Relaxed structures: P3221 SiO2(10-10) on P3121 AlPO4(10-10)

2 cells of SiO2(10-10) on 1 of AlPO4(10-10), with [1-210] along [1-210]; the film is strained by +1.1% and +0.4% in the plane and −0.4% along its normal. The learned potential PET-MAD placed the film on the substrate, for up to three pairs of terminations. DFT then relaxed up to 6 Å on each side of the interface, with the rest of the substrate held and the rest of the film rigid, and the same atoms of each slab alone.

The interface (15 Al, 120 O, 15 P and 30 Si atoms), relaxed in r2SCAN+rVV10:
180
Lattice="4.8919 0 0 0 10.8831 0 0 0 57.6" pbc="T T F"
O 4.5 2.461 7.039
O 2.451 1.32 8.076
P 3.928 1.812 8.204
O 4.664 0.504 8.71
Al 1.43 0.247 8.879
O 3.707 8.447 9.413
O 3.943 2.711 9.508
O 1.906 10.123 10.139
P 2.846 8.904 10.499
Al 3.436 2.731 11.103
O 1.879 7.85 11.085
O 1.774 2.127 11.275
O 3.637 9.487 11.743
O 3.629 4.21 11.927
O 4.44 1.387 12.223
O 4.465 6.528 12.329
Al 1.153 7.257 12.506
P 1.083 1.711 12.575
P 3.583 5.421 12.876
Al 3.459 10.724 12.882
O 1.815 0.494 13.132
O 2.152 5.903 13.065
O 1.104 2.861 13.561
O 1.078 8.542 13.722
O 4.102 4.93 14.232
O 4.196 10.214 14.368
Al 0.189 3.628 14.85
P 0.192 9.069 14.85
O 4.196 7.925 15.331
O 4.102 2.325 15.467
O 1.083 9.581 15.975
O 1.154 4.297 16.125
O 2.153 1.303 16.592
O 1.988 6.586 16.606
P 3.573 1.814 16.802
Al 3.575 7.255 16.805
Al 1.129 0 17.131
P 1.127 5.442 17.134
O 4.434 0.669 17.33
O 4.599 5.953 17.344
O 3.6 2.959 17.811
O 3.529 8.558 17.961
O 1.656 4.93 18.469
O 1.75 10.214 18.605
Al 2.635 3.628 19.086
P 2.638 9.069 19.086
O 1.75 7.925 19.568
O 1.656 2.325 19.704
O 3.529 9.581 20.211
O 3.6 4.297 20.361
O 4.599 1.303 20.829
O 4.434 6.586 20.843
P 1.127 1.814 21.039
Al 1.129 7.255 21.041
Al 3.575 0 21.368
P 3.573 5.442 21.37
O 1.988 0.669 21.566
O 2.153 5.953 21.58
O 1.154 2.959 22.048
O 1.083 8.558 22.198
O 4.102 4.93 22.705
O 4.196 10.214 22.841
Al 0.189 3.628 23.323
P 0.192 9.069 23.323
O 4.196 7.925 23.804
O 4.102 2.325 23.941
O 1.297 4.374 24.413
O 1.108 9.508 24.471
O 2.135 1.229 24.899
P 3.547 1.708 25.22
O 2.13 6.546 25.326
Al 3.672 7.317 25.368
P 1.187 5.371 25.566
Al 1.157 10.847 25.569
O 4.423 0.543 25.689
O 4.685 5.957 25.667
O 3.508 2.708 26.366
O 3.659 8.588 26.646
O 1.452 4.581 26.838
O 1.969 10.418 27.064
Al 2.692 3.623 27.578
P 2.619 9.155 27.626
O 1.531 8.105 27.818
O 3.854 4.9 27.926
O 3.274 9.532 29.014
O 2.337 2.957 29.149
P 3.536 5.619 29.21
O 4.277 6.933 29.283
Al 1.065 7.298 29.289
O 2.036 5.865 29.353
O 3.935 4.683 30.376
O 1.502 8.338 30.539
Si 2.831 3.438 30.595
Si 2.791 9.236 30.625
O 3.67 2.343 31.389
O 2.376 10.608 31.363
O 3.918 8.521 31.537
O 1.721 4.111 31.558
O 0.412 6.317 32.157
O 0.164 0.559 32.544
Si 1.62 5.355 32.598
Si 4.128 7.317 32.608
O 2.862 6.351 32.682
Si 1.656 0.033 32.788
Si 3.981 1.716 32.834
O 2.603 1.152 33.477
O 1.512 9.641 33.771
O 4.582 2.76 33.878
O 1.493 4.67 34.046
O 4.409 7.959 34.067
Si 0.414 9.071 34.825
Si 0.464 3.756 34.865
O 4.342 10.23 35.437
O 4.248 4.762 35.453
O 1.251 2.952 36.023
O 1.251 8.394 36.023
O 2.268 0.576 36.597
O 2.268 6.018 36.597
Si 3.738 5.391 36.825
Si 3.738 10.833 36.825
Si 1.292 1.759 37.114
Si 1.292 7.2 37.114
O 4.715 1.131 37.341
O 4.715 6.573 37.341
O 3.696 4.196 37.914
O 3.696 9.638 37.914
O 1.829 2.383 38.501
O 1.829 7.825 38.501
Si 2.761 3.575 39.072
Si 2.761 9.017 39.072
O 1.829 4.767 39.644
O 1.829 10.209 39.644
O 3.697 2.952 40.228
O 3.697 8.394 40.228
O 4.714 0.576 40.803
O 4.714 6.018 40.803
Si 1.292 5.391 41.031
Si 1.292 10.833 41.031
Si 3.739 1.759 41.32
Si 3.739 7.2 41.32
O 2.269 1.131 41.547
O 2.269 6.573 41.547
O 1.25 4.196 42.12
O 1.25 9.638 42.12
O 4.275 2.383 42.707
O 4.275 7.825 42.707
Si 0.315 3.575 43.278
Si 0.315 9.017 43.278
O 4.275 4.767 43.85
O 4.275 10.209 43.85
O 1.251 2.952 44.434
O 1.251 8.394 44.434
O 2.268 0.576 45.009
O 2.268 6.018 45.009
Si 3.738 5.391 45.237
Si 3.738 10.833 45.237
Si 1.29 1.765 45.527
Si 1.29 7.206 45.527
O 4.719 1.122 45.772
O 4.719 6.563 45.772
O 3.717 4.173 46.311
O 3.717 9.614 46.311
O 1.788 2.444 46.902
O 1.788 7.886 46.902
Si 2.769 3.585 47.482
Si 2.769 9.026 47.482
O 2.066 4.849 48.162
O 2.066 10.291 48.162
O 3.696 2.812 48.59
O 3.696 8.254 48.59
O 0.544 1.027 49.404
O 0.544 6.469 49.404
Si 3.987 1.566 49.494
Si 3.987 7.008 49.494
Si 1.592 5.2 49.722
Si 1.592 10.642 49.722
O 2.898 0.727 50.237
O 2.898 6.168 50.237
O 1.101 4.016 50.554
O 1.101 9.457 50.554

The strained slab of P3221 SiO2(10-10) alone (60 O and 30 Si atoms), relaxed in r2SCAN+rVV10:
90
Lattice="4.8919 0 0 0 10.8831 0 0 0 34.56" pbc="T T F"
O 1.604 2.219 7.28
O 1.605 7.66 7.279
Si 2.321 3.248 8.121
Si 2.321 8.689 8.121
O 1.847 4.744 8.447
O 1.847 10.186 8.447
O 3.608 2.939 9.052
O 3.608 8.38 9.051
O 4.728 0.579 9.62
O 4.728 6.021 9.62
Si 1.298 5.391 9.824
Si 1.298 10.832 9.824
Si 3.742 1.735 10.139
Si 3.742 7.176 10.138
O 2.28 1.099 10.391
O 2.279 6.541 10.391
O 1.234 4.173 10.902
O 1.234 9.614 10.902
O 4.269 2.378 11.519
O 4.269 7.82 11.519
Si 0.309 3.573 12.082
Si 0.309 9.015 12.081
O 4.274 4.769 12.656
O 4.274 10.211 12.656
O 1.243 2.951 13.241
O 1.243 8.393 13.241
O 2.261 0.575 13.816
O 2.261 6.016 13.816
Si 3.73 5.39 14.044
Si 3.73 10.832 14.044
Si 1.285 1.758 14.333
Si 1.285 7.199 14.333
O 4.707 1.13 14.56
O 4.707 6.572 14.56
O 3.688 4.195 15.133
O 3.688 9.636 15.133
O 1.821 2.382 15.72
O 1.821 7.824 15.72
Si 2.754 3.574 16.291
Si 2.754 9.016 16.291
O 1.821 4.766 16.863
O 1.821 10.207 16.863
O 3.689 2.951 17.447
O 3.689 8.393 17.447
O 4.707 0.575 18.022
O 4.707 6.016 18.022
Si 1.284 5.39 18.25
Si 1.284 10.832 18.25
Si 3.731 1.758 18.539
Si 3.731 7.199 18.539
O 2.261 1.13 18.766
O 2.261 6.572 18.766
O 1.243 4.195 19.338
O 1.243 9.636 19.338
O 4.267 2.382 19.925
O 4.267 7.824 19.925
Si 0.308 3.574 20.496
Si 0.308 9.016 20.496
O 4.267 4.766 21.069
O 4.267 10.207 21.069
O 1.243 2.951 21.653
O 1.243 8.393 21.653
O 2.261 0.575 22.228
O 2.261 6.016 22.228
Si 3.73 5.39 22.455
Si 3.73 10.832 22.455
Si 1.282 1.764 22.745
Si 1.282 7.205 22.745
O 4.711 1.121 22.991
O 4.711 6.562 22.991
O 3.709 4.172 23.53
O 3.709 9.613 23.53
O 1.781 2.443 24.12
O 1.781 7.885 24.12
Si 2.761 3.584 24.701
Si 2.761 9.025 24.701
O 2.058 4.848 25.38
O 2.058 10.29 25.38
O 3.689 2.811 25.808
O 3.689 8.253 25.808
O 0.536 1.026 26.622
O 0.536 6.467 26.622
Si 3.98 1.565 26.713
Si 3.98 7.006 26.713
Si 1.584 5.199 26.94
Si 1.584 10.641 26.94
O 2.89 0.726 27.456
O 2.89 6.167 27.456
O 1.094 4.014 27.772
O 1.094 9.456 27.772

The interface (15 Al, 120 O, 15 P and 30 Si atoms), relaxed in r2SCAN+rVV10:
180
Lattice="4.8919 0 0 0 10.8831 0 0 0 60.48" pbc="T T F"
O 4.5 2.461 7.427
O 2.451 1.32 8.464
P 3.928 1.812 8.592
O 4.664 0.504 9.099
Al 1.43 0.247 9.267
O 3.707 8.447 9.802
O 3.943 2.711 9.896
O 1.906 10.123 10.528
P 2.846 8.904 10.887
Al 3.436 2.731 11.491
O 1.879 7.85 11.473
O 1.774 2.127 11.663
O 3.637 9.487 12.131
O 3.629 4.21 12.315
O 4.44 1.387 12.612
O 4.465 6.528 12.717
Al 1.153 7.257 12.894
P 1.083 1.711 12.963
P 3.583 5.421 13.265
Al 3.459 10.724 13.27
O 1.815 0.494 13.52
O 2.152 5.903 13.453
O 1.104 2.861 13.949
O 1.078 8.542 14.11
O 4.102 4.93 14.62
O 4.196 10.214 14.757
Al 0.189 3.628 15.238
P 0.192 9.069 15.238
O 4.196 7.925 15.72
O 4.102 2.325 15.856
O 1.083 9.581 16.363
O 1.154 4.297 16.513
O 2.153 1.303 16.981
O 1.988 6.586 16.994
P 3.573 1.814 17.191
Al 3.575 7.255 17.193
Al 1.129 0 17.52
P 1.127 5.442 17.522
O 4.434 0.669 17.718
O 4.599 5.953 17.732
O 3.6 2.959 18.2
O 3.529 8.558 18.35
O 1.656 4.93 18.857
O 1.75 10.214 18.993
Al 2.635 3.628 19.475
P 2.638 9.069 19.475
O 1.75 7.925 19.956
O 1.656 2.325 20.092
O 3.529 9.581 20.6
O 3.6 4.297 20.75
O 4.599 1.303 21.217
O 4.434 6.586 21.231
P 1.127 1.814 21.427
Al 1.129 7.255 21.43
Al 3.575 0 21.756
P 3.573 5.442 21.759
O 1.988 0.669 21.955
O 2.153 5.953 21.968
O 1.154 2.959 22.436
O 1.083 8.558 22.586
O 4.102 4.93 23.093
O 4.196 10.214 23.23
Al 0.189 3.628 23.711
P 0.192 9.069 23.711
O 4.196 7.925 24.193
O 4.102 2.325 24.329
O 1.084 9.599 24.832
O 1.142 4.385 24.954
O 1.845 6.744 25.399
O 2.157 1.365 25.516
P 3.599 1.822 25.69
Al 3.479 7.405 25.691
P 1.136 5.52 25.958
Al 1.17 10.87 26.07
O 4.467 0.691 26.2
O 4.486 5.837 26.309
O 3.697 3.018 26.66
O 3.586 8.578 26.88
O 1.839 5.071 27.23
Al 3.508 4.53 27.421
O 1.896 10.294 27.482
P 2.815 9.218 28.127
O 1.847 8.075 28.559
O 4.092 4.623 29.011
O 3.744 9.723 29.135
O 4.599 6.851 30
Al 1.374 7.423 30.098
P 3.766 5.603 30.174
O 2.28 5.88 30.154
O 4.156 4.886 31.482
O 1.745 8.205 31.541
O 0.422 1.394 32.236
O 3.634 9.832 32.36
O 2.057 3.731 32.491
Si 2.269 9.017 32.794
Si 3.461 4.446 32.926
Si 4.716 0.006 32.959
Si 0.983 2.654 33.133
O 1.171 10.095 33.275
O 4.537 3.449 33.575
O 3.435 5.733 33.887
O 2.381 8.03 34.102
O 3.971 0.567 34.268
O 1.788 2.177 34.438
Si 2.777 6.742 34.998
Si 2.805 1.167 35.173
O 1.673 5.742 35.686
O 1.862 0.017 35.752
O 3.643 7.372 36.237
O 3.607 1.936 36.324
O 4.663 4.303 36.835
O 4.646 9.755 36.862
Si 1.231 4.971 37.057
Si 1.223 10.369 37.108
Si 3.67 3.132 37.373
Si 3.67 8.573 37.373
O 2.2 3.759 37.6
O 2.2 9.2 37.6
O 1.182 0.694 38.173
O 1.182 6.136 38.173
O 4.206 2.507 38.76
O 4.206 7.949 38.76
Si 0.247 1.315 39.331
Si 0.247 6.757 39.331
O 4.206 0.124 39.904
O 4.206 5.565 39.904
O 1.182 1.938 40.488
O 1.182 7.38 40.488
O 2.2 4.314 41.062
O 2.2 9.756 41.062
Si 3.669 4.941 41.29
Si 3.669 10.383 41.29
Si 1.224 3.132 41.579
Si 1.224 8.573 41.579
O 4.646 3.759 41.806
O 4.646 9.2 41.806
O 3.627 0.694 42.379
O 3.627 6.136 42.379
O 1.76 2.507 42.966
O 1.76 7.949 42.966
Si 2.693 1.315 43.537
Si 2.693 6.757 43.537
O 1.76 0.124 44.109
O 1.76 5.565 44.109
O 3.628 1.938 44.694
O 3.628 7.38 44.694
O 4.646 4.314 45.268
O 4.646 9.756 45.268
Si 1.223 4.941 45.496
Si 1.223 10.383 45.496
Si 3.67 3.132 45.785
Si 3.67 8.573 45.785
O 2.2 3.759 46.012
O 2.2 9.2 46.012
O 1.182 0.694 46.585
O 1.182 6.136 46.585
O 4.207 2.508 47.174
O 4.207 7.95 47.174
Si 0.249 1.318 47.741
Si 0.249 6.759 47.741
O 4.217 0.133 48.337
O 4.217 5.574 48.337
O 1.182 1.927 48.907
O 1.182 7.369 48.907
O 2.234 4.285 49.46
O 2.234 9.727 49.46
Si 3.691 4.927 49.713
Si 3.691 10.368 49.713
Si 1.25 3.123 49.993
Si 1.25 8.565 49.993
O 4.691 3.777 50.236
O 4.691 9.218 50.236
O 3.557 0.669 50.822
O 3.557 6.11 50.822
O 1.79 2.488 51.378
O 1.79 7.93 51.378
Si 2.4 1.088 51.873
Si 2.4 6.529 51.873
O 1.91 0.27 53.04
O 1.91 5.712 53.04

The strained slab of P3221 SiO2(10-10) alone (60 O and 30 Si atoms), relaxed in r2SCAN+rVV10:
90
Lattice="4.8919 0 0 0 10.8831 0 0 0 35.84" pbc="T T F"
O 1.764 7.869 7.157
O 2.143 3.535 7.934
O 0.675 1.015 7.979
O 3.634 9.702 8.061
Si 2.313 8.662 8.332
Si 1.098 2.425 8.568
Si 4.834 10.515 8.704
O 4.663 3.195 9.034
O 1.231 9.697 9.132
Si 3.198 3.801 9.159
O 2.705 7.741 9.705
O 2.237 2.375 9.932
O 3.385 5.186 9.906
O 4.116 0.413 9.986
Si 2.835 6.563 10.732
Si 2.981 1.097 10.834
O 1.819 0.181 11.428
O 1.573 5.746 11.399
O 3.71 1.94 11.977
O 3.617 7.266 12.019
O 4.647 4.288 12.541
O 4.651 9.738 12.526
Si 1.208 4.96 12.757
Si 1.228 10.372 12.768
Si 3.664 3.117 13.059
Si 3.664 8.559 13.059
O 2.195 3.744 13.286
O 2.195 9.186 13.286
O 1.176 0.68 13.859
O 1.176 6.121 13.859
O 4.201 2.493 14.446
O 4.201 7.934 14.446
Si 0.241 1.3 15.017
Si 0.241 6.742 15.017
O 4.201 0.109 15.59
O 4.201 5.55 15.59
O 1.177 1.924 16.174
O 1.177 7.365 16.174
O 2.194 4.3 16.748
O 2.194 9.742 16.748
Si 3.663 4.926 16.976
Si 3.663 10.368 16.976
Si 1.218 3.117 17.265
Si 1.218 8.559 17.265
O 4.641 3.744 17.492
O 4.641 9.186 17.492
O 3.622 0.68 18.065
O 3.622 6.121 18.065
O 1.755 2.493 18.652
O 1.755 7.934 18.652
Si 2.687 1.3 19.223
Si 2.687 6.742 19.223
O 1.755 0.109 19.795
O 1.755 5.55 19.795
O 3.623 1.924 20.38
O 3.623 7.365 20.38
O 4.64 4.3 20.954
O 4.64 9.742 20.954
Si 1.218 4.926 21.182
Si 1.218 10.368 21.182
Si 3.664 3.117 21.471
Si 3.664 8.559 21.471
O 2.195 3.744 21.698
O 2.195 9.186 21.698
O 1.176 0.68 22.271
O 1.176 6.121 22.271
O 4.202 2.494 22.86
O 4.202 7.935 22.86
Si 0.243 1.303 23.427
Si 0.243 6.745 23.427
O 4.211 0.118 24.023
O 4.211 5.56 24.023
O 1.177 1.912 24.593
O 1.177 7.354 24.593
O 2.229 4.27 25.146
O 2.229 9.712 25.146
Si 3.686 4.912 25.399
Si 3.686 10.354 25.399
Si 1.244 3.109 25.679
Si 1.244 8.55 25.679
O 4.686 3.762 25.922
O 4.686 9.204 25.922
O 3.551 0.654 26.508
O 3.551 6.096 26.508
O 1.785 2.473 27.064
O 1.785 7.915 27.064
Si 2.395 1.073 27.559
Si 2.395 6.515 27.559
O 1.905 0.256 28.726
O 1.905 5.697 28.726
